Relaxed crystal structures

TlSbSe2 (Fd-3m), relaxed in r2SCAN+rVV10:
{"group": "Fd-3m", "origin": 2, "cell": {"a": 12.129}, "sites": [["Tl", "16c", 0, 0, 0], ["Sb", "16d", 0.5, 0.5, 0.5], ["Se", "32e", 0.2604, 0.2604, 0.2604]]}

NaSbSe2 (P3112), relaxed in r2SCAN+rVV10:
{"group": "P3_112", "cell": {"a": 7.231, "c": 20.228}, "sites": [["Na", "3a", 0.1102, 0.8898, "1/3"], ["Sb", "3a", 0.4558, 0.5442, "1/3"], ["Sb", "3a", 0.7921, 0.2079, "1/3"], ["Sb", "3b", 0.1233, 0.8767, "5/6"], ["Na", "3b", 0.4491, 0.5509, "5/6"], ["Na", "3b", 0.7787, 0.2213, "5/6"], ["Se", "6c", 0.7702, 0.8963, 0.2535], ["Se", "6c", 0.4427, 0.2376, 0.2518], ["Se", "6c", 0.1072, 0.5352, 0.2475]]}

LiSbSe2 (Fd-3m), relaxed in r2SCAN+rVV10:
{"group": "Fd-3m", "origin": 2, "cell": {"a": 11.346}, "sites": [["Li", "16c", 0, 0, 0], ["Sb", "16d", 0.5, 0.5, 0.5], ["Se", "32e", 0.2467, 0.2467, 0.2467]]}
